Relaxed structures: amorphous Hf60Y34Si6 oxynitride with 50% N

A learned potential made each cell by melting and quenching, and DFT then relaxed it at 0 K.

A cell of the glass, with its volume free (Hf25N30O30Si2Y14), relaxed in r2SCAN+rVV10:
101
Lattice="11.2044 0 0 0 11.2044 0 0 0 11.2044" pbc="T T T"
N 9.706 5.835 0.09
Hf 10.154 0.803 0.481
O 1.143 7.997 0.604
Y 5.066 8.037 0.639
Y 5.474 2.801 0.673
Hf 2.176 5.33 0.72
Hf 10.457 4.031 0.884
O 6.09 0.465 1.076
O 7.419 3.864 1.148
O 3.697 1.377 1.321
Hf 7.784 10.387 1.299
N 9.149 8.647 1.532
O 3.577 9.758 1.485
O 0.121 2.144 1.705
O 0.311 5.59 1.923
Hf 9.639 6.763 1.955
O 6.347 9.118 2.106
N 9.162 0.323 2.28
O 5.059 6.666 2.377
N 2.549 4.432 2.513
Y 1.833 8.843 2.466
Y 2.201 2.228 2.642
O 9.59 3.909 2.714
Y 4.929 10.938 2.903
Hf 7.547 4.173 3.066
N 5.479 3.702 3.16
O 8.021 6.243 3.266
O 0.778 10.524 3.345
Hf 4.192 5.257 3.505
O 10.716 7.48 3.571
Y 9.888 9.728 3.56
Hf 6.354 7.772 3.683
Y 10.036 1.97 3.761
O 2.556 7.116 3.773
O 3.361 0.814 4.147
Y 0.887 5.552 4.057
N 4.985 9.182 4.375
O 7.979 2.741 4.482
O 0.899 1.95 4.729
N 7.895 8.682 4.916
Hf 1.738 0.031 5.037
N 5.242 6.478 5.042
N 6.472 0.545 5.054
Y 5.42 2.481 5.073
O 2.862 4.658 5.137
O 10.02 5.085 5.13
Hf 9.114 6.924 5.188
Hf 3.62 7.989 5.316
O 2.003 9.253 5.443
N 9.795 11.149 5.468
Hf 6.243 9.966 5.89
O 10.459 8.059 6.105
Hf 8.183 1.121 6.231
O 9.862 2.502 6.206
N 6.629 3.809 6.55
Hf 8.689 4.224 6.56
N 8.025 6.192 6.715
Hf 9.415 9.657 6.747
Hf 6.015 5.829 6.818
O 4.399 2.073 6.971
Hf 0.514 2.163 7.036
Hf 2.674 5.152 7.006
O 0.805 5.944 6.997
N 1.691 0.463 7.09
N 3.205 7.199 7.177
N 4.618 9.993 7.244
N 7.692 10.484 7.292
Y 1.091 8.129 7.359
Hf 3.69 0.537 7.932
O 4.452 4.688 7.944
N 1.658 3.594 8.057
N 7.893 1.814 8.313
Hf 5.951 2.755 8.334
O 10.679 9.589 8.365
O 5.624 6.986 8.466
N 9.334 4.122 8.552
Hf 4.264 8.546 8.625
N 10.786 1.521 8.795
Y 0.005 5.204 8.998
Si 9.335 2.458 9.059
Hf 0.844 11.019 9.207
N 2.31 9.229 9.282
Y 6.931 10.96 9.322
N 5.114 1.181 9.516
O 0.599 7.267 9.492
N 2.551 0.872 9.791
Hf 2.288 2.934 9.9
N 6.101 3.878 9.926
Hf 4.771 5.465 9.855
N 5.214 9.588 10.206
Si 1.899 7.925 10.325
Y 7.834 5.05 10.452
N 3.252 6.9 10.637
Y 10.166 8.867 10.682
N 8.653 10.704 10.746
O 9.392 2.633 10.773
N 0.906 4.105 10.842
N 3.597 4.085 10.971
O 6.196 6.399 10.96
Hf 4.047 11.177 10.991
N 0.237 10.62 11.093

A cell of the glass, with its volume free (Hf24N30O30Si3Y14), relaxed in r2SCAN+rVV10:
101
Lattice="11.0937 0 0 0 11.0937 0 0 0 11.0937" pbc="T T T"
Hf 1.784 2.564 0.124
Y 0.066 10.322 0.275
O 2.005 0.436 0.405
N 3.598 3.435 0.502
Hf 1.194 5.71 0.465
O 5.165 7.459 0.646
Y 9.509 2.263 0.682
Y 9.296 6.953 0.708
N 4.569 10.429 0.807
Hf 5.302 2.307 1.29
Y 4.489 5.44 1.337
O 2.633 6.936 1.331
Y 7.381 10.278 1.383
N 9.459 0.146 1.459
O 10.394 8.544 1.561
N 6.141 4.036 1.71
N 0.484 2.499 1.755
Hf 4.192 8.684 1.876
N 11.059 5.642 2.065
O 6.75 1.184 2.341
O 7.817 6.586 2.314
O 1.029 10.044 2.308
N 8.943 3.425 2.511
Y 1.83 0.865 2.729
Y 0.981 7.705 2.836
O 5.852 9.318 2.881
N 3.882 1.886 2.966
Hf 7.464 4.701 3.018
Hf 10.912 3.855 3.122
Hf 10.14 10.08 3.131
O 5.139 6.817 3.242
O 3.499 4.707 3.388
N 3.011 8.609 3.681
N 8.361 9.29 3.669
Hf 7.019 7.795 3.763
Y 5.243 0.161 3.921
Hf 8.171 1.803 3.908
Si 3.228 3.17 3.872
O 1.569 3.086 4.224
N 9.705 0.495 4.492
Hf 3.552 6.695 4.513
O 0.078 8.751 4.491
N 7.01 3.55 4.763
O 1.537 6.258 4.806
O 1.484 0.294 4.869
O 7.861 6.177 4.973
N 7.002 0.615 5.085
N 9.991 3.188 5.104
Hf 2.312 9.522 5.406
O 3.696 2.882 5.455
O 6.592 8.508 5.674
Hf 8.344 10.316 5.658
Hf 11.055 1.39 5.767
N 4.089 10.571 5.785
O 4.236 5.422 5.863
Hf 5.483 3.83 6.139
Y 10.845 7.252 6.124
Hf 8.532 4.155 6.157
Y 1.855 4.494 6.419
O 3.762 7.956 6.358
Hf 7.577 6.919 6.919
O 8.974 8.483 6.904
Y 3.476 1.176 6.975
N 1.005 8.928 7.011
Hf 5.31 9.392 7.02
N 9.908 0.12 7.138
N 6.511 5.113 7.333
N 9.308 5.678 7.363
N 1.39 0.451 7.546
O 7.062 10.491 7.496
O 5.284 2.36 7.555
O 7.927 2.647 7.57
N 0.365 2.927 7.654
N 1.129 6.171 7.739
Si 0.218 10.301 7.706
O 3.443 4.238 7.903
Y 4.377 6.262 7.911
N 6.093 7.841 8.286
Hf 6.472 1.117 8.593
Si 1.212 1.75 8.635
Hf 9.561 1.998 8.591
O 4.766 10.903 8.577
Hf 10.809 5.032 8.918
Hf 1.148 7.977 8.941
Y 8.648 9.65 8.875
N 10.893 9.571 9.226
N 2.778 1.819 9.328
Y 7.273 4.3 9.39
O 8.292 0.728 9.583
Hf 4.201 3.397 9.591
N 9.359 3.58 9.82
O 2.7 8.958 9.821
O 0.117 1.39 9.896
O 5.06 5.314 9.917
N 5.875 2.258 10.242
N 1.129 4.178 10.25
N 0.008 6.708 10.26
Hf 6.471 7.499 10.276
Hf 3.458 10.767 10.276
O 7.824 6.096 10.353
N 7.863 8.83 10.818

A cell of the glass, with its volume free (Hf25N30O30Si2Y14), relaxed in r2SCAN+rVV10:
101
Lattice="11.0615 0 0 0 11.0615 0 0 0 11.0615" pbc="T T T"
N 10.654 0.296 0.279
O 7.936 2.873 0.36
N 10.743 3.275 0.469
O 5.652 0.66 0.592
N 8.491 8.884 0.57
N 7.791 6.008 0.672
O 4.934 6.269 0.74
Si 1.151 11.014 0.844
Hf 6.656 9.854 1.047
N 10.469 6.586 1.2
O 4.032 9.625 1.299
Hf 1.573 2.992 1.375
O 8.015 0.15 1.645
Y 9.214 4.433 1.645
N 2.395 6.863 1.57
N 0.869 9.469 1.565
Hf 5.277 4.414 1.739
N 1.934 1.01 1.926
Hf 9.754 10.117 1.866
N 3.423 3.81 2.057
Hf 4.429 7.67 2.237
Hf 8.196 7.341 2.459
Hf 0.516 7.676 2.523
N 6.394 8.473 2.618
O 6.223 3.156 3.041
O 0.809 3.986 2.989
Hf 3.244 10.558 3.02
O 8.96 2.928 3.313
Hf 2.524 5.268 3.349
N 4.61 5.892 3.299
N 9.74 8.511 3.271
Y 7.501 1.187 3.414
O 9.774 0.233 3.544
N 8.544 5.652 3.571
N 4.92 0.315 3.721
Y 10.868 2.055 3.982
N 3.837 8.719 3.987
N 1.312 6.812 4.323
Y 4.391 2.561 4.356
O 1.52 10.022 4.432
Hf 7.648 4.096 4.572
Hf 5.741 9.492 4.712
O 7.462 10.574 4.898
O 2.089 1.448 5.047
O 2.922 4.176 4.969
Y 10.39 5.679 5.118
Hf 5.163 6.259 5.236
N 5.741 4.305 5.42
Hf 2.329 8.21 5.442
Y 9.443 9.712 5.359
O 7.826 2.153 5.548
Si 1.3 0.101 5.611
O 10.861 3.433 5.655
N 6.583 7.668 5.747
N 10.846 0.454 6.242
N 8.537 4.826 6.302
N 9.735 7.507 6.412
O 4.796 1.903 6.5
N 3.796 7.101 6.451
Y 1.828 3.272 6.566
N 5.258 10.167 6.633
O 2.114 10.418 6.828
Y 6.916 0.594 6.903
Hf 7.905 6.681 6.991
Y 9.23 2.901 7.074
Hf 5.637 3.75 7.325
O 1.538 7.862 7.306
O 0.903 5.168 7.437
Hf 3.832 0.28 7.494
O 8.415 10.192 7.517
N 3.633 4.193 7.917
O 6.246 5.612 7.884
Hf 2.756 6.145 7.947
Y 5.283 8.364 8.045
Hf 10.876 7.24 8.061
O 2.178 1.708 8.209
O 7.102 2.587 8.259
Y 0.478 0.245 8.488
O 3.633 9.675 8.791
O 10.404 2.243 8.89
O 7.596 7.648 8.866
O 9.699 5.854 9.108
N 4.722 1.159 9.211
O 4.131 6.729 9.402
N 10.413 8.751 9.418
Hf 8.259 9.605 9.427
Hf 3.535 2.912 9.47
Y 0.268 4.439 9.685
N 1.513 6.441 9.729
O 8.026 0.568 9.846
Y 6.249 5.905 10.078
N 6.083 9.463 10.116
Hf 6.437 1.99 10.32
Hf 4.335 10.576 10.456
O 2.039 10.727 10.506
N 2.215 3.836 10.649
N 5.242 3.751 10.608
Y 1.386 8.477 10.588
Hf 9.548 1.83 10.723
Hf 9.257 7.082 10.76
Hf 3.02 5.762 11.001

A cell of the glass, with its volume free (Hf24N30O30Si3Y14), relaxed in r2SCAN+rVV10:
101
Lattice="11.0923 0 0 0 11.0923 0 0 0 11.0923" pbc="T T T"
Y 1.598 3.144 0.07
Hf 6.902 2.89 0.2
N 10.586 9.527 0.354
N 2.424 10.372 0.518
O 0.155 1.375 0.591
N 8.58 4.336 0.654
O 5.464 4.218 0.751
O 7.697 8.463 0.758
O 4.896 9.673 0.834
Hf 3.947 0.674 0.858
Hf 1.278 6.317 0.913
Y 6.918 10.575 0.973
Hf 0.598 10.753 1.516
Y 9.539 2.152 1.79
N 7.359 1.703 1.947
N 1.874 4.571 1.868
O 3.02 2.028 2.006
O 10.609 6.382 1.988
Y 6.046 7.552 2.041
Y 9.436 8.393 2.005
N 2.362 7.404 2.23
Hf 3.154 9.191 2.19
Y 4.069 4.063 2.374
Hf 8.972 5.168 2.488
O 5.125 0.472 2.728
O 10.035 0.06 2.837
N 7.871 6.738 3.066
Si 6.267 1.647 3.24
N 7.483 9.465 3.181
N 1.834 10.443 3.251
N 10.263 3.581 3.362
O 5.018 5.814 3.351
N 4.645 8.701 3.452
Hf 0.986 4.433 3.63
O 7.756 4.091 3.753
N 5.283 2.874 4.037
Y 3.023 1.223 4.213
Hf 8.607 10.745 4.345
N 7.026 0.888 4.587
O 2.375 3.33 4.552
Y 3.481 7.139 4.552
N 10.207 8.45 4.558
Hf 5.786 9.921 4.587
Hf 6.239 5.013 4.781
Hf 8.241 7.712 4.809
Hf 0.629 10.014 4.842
O 1.587 5.817 5.003
Hf 9.214 3.785 5.291
O 4.537 0.216 5.496
N 9.557 5.78 5.505
O 10.103 11.029 5.642
Hf 0.117 7.016 5.78
O 1.705 8.499 5.757
N 7.482 9.499 5.846
N 1.618 0.371 5.987
Hf 5.907 2.008 5.957
N 4.481 5.526 6.039
N 7.078 6.478 6.017
O 4.684 8.505 6.046
N 7.386 3.416 6.4
Hf 3.022 4.215 6.362
N 10.663 3.002 6.511
Y 3.217 10.02 6.744
O 4.142 2.643 6.949
Hf 11.033 1.054 7.077
Hf 5.517 7.033 7.239
O 6.412 0.862 7.637
Hf 8.567 6.163 7.637
O 10.698 6.807 7.676
Hf 7.508 10.132 7.821
O 8.954 0.746 7.942
N 1.931 4.936 7.932
O 8.586 8.244 8.202
Hf 7.945 2.696 8.339
Hf 0.126 3.895 8.35
O 0.093 10.238 8.529
O 5.976 8.796 8.554
N 6.775 6.145 8.711
O 3.998 6.6 8.694
N 9.136 4.391 8.786
N 3.639 10.533 8.793
Y 4.734 1.572 8.931
N 0.548 2.003 8.93
Si 2.51 5.929 9.2
N 6.271 3.322 9.354
Y 10.818 8.184 9.402
Y 1.775 0.132 9.614
O 7.841 10.14 9.925
Y 9.754 0.253 9.966
Hf 5.293 5.318 10.021
N 1.786 7.247 10.041
Hf 7.305 7.842 9.956
Y 4.002 8.645 10.065
O 9.182 6.655 10.237
O 3.17 4.883 10.345
O 3.131 1.774 10.412
O 8.52 1.941 10.436
Si 9.518 4.997 10.418
N 0.123 4.734 10.493
O 5.681 1.103 10.98
N 5.578 7.073 10.963

A cell of the glass, with its volume free (Hf25N30O30Si2Y14), relaxed in r2SCAN+rVV10:
101
Lattice="11.1273 0 0 0 11.1273 0 0 0 11.1273" pbc="T T T"
O 7.916 6.507 0.169
O 7.306 10.799 0.217
N 2.921 10.176 0.323
N 5.907 8.277 0.413
N 0.666 7.734 0.546
O 3.496 7.227 0.634
Y 7.507 4.461 0.736
N 10.47 10.918 0.843
N 1.998 4.868 0.931
Hf 3.444 0.978 1.19
Si 11.045 1.339 1.223
Hf 8.78 9.94 1.343
Hf 4.007 4.644 1.621
Y 6.368 1.192 1.665
Y 1.147 9.765 1.658
Hf 4.344 9.055 1.767
O 1.487 1.048 1.883
Y 10.975 4.214 1.893
Hf 6.995 7.318 1.881
Hf 1.912 6.781 2.035
N 4.297 2.724 2.074
N 4.599 11.005 2.434
N 6.059 5.503 2.48
N 10.265 2.007 2.594
O 7.502 2.817 2.579
O 8.957 5.183 2.71
O 7.911 0.017 2.787
O 8.593 8.359 2.799
N 2.636 8.668 2.98
N 0.38 6.145 3.214
N 5.65 8.16 3.272
N 3.282 5.617 3.494
O 1.45 3.474 3.64
Hf 7.361 4.419 3.839
O 0.61 10.541 3.771
Hf 8.733 1.516 4.029
Hf 0.757 1.644 4.022
Hf 9.735 6.583 4.118
Hf 5.037 6.385 4.179
Y 3.857 2.825 4.345
Y 7.027 9.655 4.441
Hf 2.845 10.12 4.593
Hf 1.488 5.21 4.796
O 7.756 6.226 4.834
O 6.647 0.69 4.966
N 2.516 1.043 5.05
O 5.582 4.267 4.984
N 8.116 3.102 5.238
O 9.027 10.818 5.236
N 10.464 1.912 5.402
Hf 10.821 9.909 5.392
O 10.065 8.105 5.491
O 4.579 9.985 5.64
N 10.628 5.439 5.677
O 2.455 3.745 6.045
N 1.662 9.311 6.077
O 4.992 6.598 6.213
Hf 9.766 3.75 6.402
O 2.059 6.343 6.397
O 6.973 8.798 6.46
N 4.632 2.141 6.576
Hf 5.661 0.406 6.662
Hf 6.582 3.332 6.713
Hf 2.729 1.922 7.073
Y 7.659 6.737 7.062
Y 9.227 0.897 7.207
O 8.096 4.599 7.336
Y 0.228 7.133 7.264
Y 4.89 8.495 7.278
Y 3.65 5.133 7.352
O 11.018 10.673 7.375
Si 1.476 10.012 7.614
N 7.089 1.592 7.682
N 2.589 0.077 8.12
N 10.27 2.818 8.169
O 5.566 4.31 8.187
O 9.263 7.265 8.542
N 5.702 10.406 8.574
O 6.192 7.218 8.743
O 3.078 3.2 8.82
N 1.06 8.848 8.777
O 8.703 10.975 9.096
O 3.214 6 9.318
O 0.57 6.194 9.321
O 3.831 8.479 9.315
Hf 6.883 0.743 9.59
Hf 3.859 10.568 9.633
Hf 5.129 3.226 9.805
Y 7.364 8.828 9.751
Y 10.587 10.14 9.822
Hf 9.515 2.941 10.011
Y 1.4 4.187 10.044
Hf 2.003 7.569 10.084
Hf 4.951 6.789 10.316
N 7.289 2.663 10.454
Hf 9.923 6.785 10.47
N 4.772 1.183 10.574
N 9.826 4.703 10.93
N 9.233 8.748 10.892
N 0.102 2.354 11.033
N 5.21 4.803 11.019

A cell of the glass, with its volume free (Hf24N30O30Si3Y14), relaxed in r2SCAN+rVV10:
101
Lattice="11.0663 0 0 0 11.0663 0 0 0 11.0663" pbc="T T T"
O 1.09 6.479 0.435
Y 4.931 7.132 0.521
O 10.522 8.723 0.46
Si 8.941 9.098 0.714
O 8.711 10.727 0.661
Hf 7.501 4.424 0.77
O 10.716 1.483 0.918
Hf 3.851 10.271 0.967
Y 6.05 1.593 1.137
N 8.552 2.62 1.297
N 2.024 2.893 1.259
Hf 2.459 5.188 1.429
O 9.432 5.202 1.465
Hf 10.734 3.514 1.741
O 5.943 3.579 1.831
Y 1.199 8.253 1.763
Hf 1.246 0.678 1.951
N 6.915 6.028 2.156
O 3.173 7.048 2.151
N 8.413 8.629 2.303
O 5.103 8.892 2.326
N 4.228 0.933 2.432
N 2.405 9.969 2.475
Hf 9.171 1.044 2.633
O 7.188 0.453 2.699
N 0.858 4.875 2.707
O 3.831 4.649 2.793
Hf 8.699 6.544 2.999
Hf 6.829 9.66 3.028
Hf 3.391 2.658 3.09
N 10.747 10.828 3.072
O 10.73 7.459 3.216
O 10.421 2.595 3.436
Hf 5.816 4.901 3.453
Hf 3.959 7.749 3.922
N 1.948 1.494 3.998
Hf 3.149 10.801 4.181
Hf 0.606 5.889 4.37
O 9.689 5.367 4.516
Y 9.841 9.121 4.479
N 7.13 4.004 4.682
O 9.018 1.105 4.781
O 8.121 7.313 4.813
N 5.153 6.458 4.866
N 2.303 7.044 4.852
O 7.345 9.747 4.926
Hf 0.184 0.775 5.05
O 4.259 3.442 5.003
Y 9.149 3.329 5.259
N 1.439 10.239 5.329
N 4.143 9.204 5.521
O 4.486 0.682 5.594
O 1.359 4.618 5.845
Y 3.369 5.366 6.004
N 10.852 7.659 6.132
Y 6.386 8.106 6.129
Hf 1.711 8.469 6.203
Hf 6.016 3.599 6.359
Hf 9.237 6.449 6.366
O 9.875 10.302 6.436
Y 7.942 0.191 6.571
Y 2.914 2.033 6.554
N 0.503 1.982 6.696
Si 4.511 10.483 6.71
O 7.466 2.364 7.04
N 9.484 4.573 7.167
N 6.013 10.234 7.515
N 8.068 7.662 7.609
N 4.555 2.968 7.669
N 3.448 0.07 7.918
Y 0.592 4.514 7.946
O 6.524 4.995 7.857
O 2.896 5.619 8.114
O 2.215 8.438 8.154
Y 9.971 9.029 8.267
Hf 0.396 1.449 8.612
Hf 8.295 3.632 8.581
N 0.198 6.541 8.933
O 8.387 10.779 8.905
Y 5.328 1.321 8.96
O 0.443 10.501 8.997
N 9.869 2.5 9.231
Hf 7.24 6.626 9.216
N 1.806 2.731 9.329
Y 4.509 4.431 9.391
O 5.653 7.842 9.405
Hf 2.399 10.106 9.353
Hf 6.733 9.617 9.478
Hf 2.154 6.91 9.639
O 8.54 5.162 9.982
N 7.118 2.5 10.074
N 8.201 8.203 10.46
Hf 8.833 1.414 10.597
O 4.214 2.449 10.608
O 6.124 5.471 10.599
Si 2.563 2.178 10.779
N 3.446 5.716 10.781
Y 10.135 6.575 10.758
N 3.002 8.714 10.82
N 5.605 10.702 10.771
N 2.382 0.445 11.053
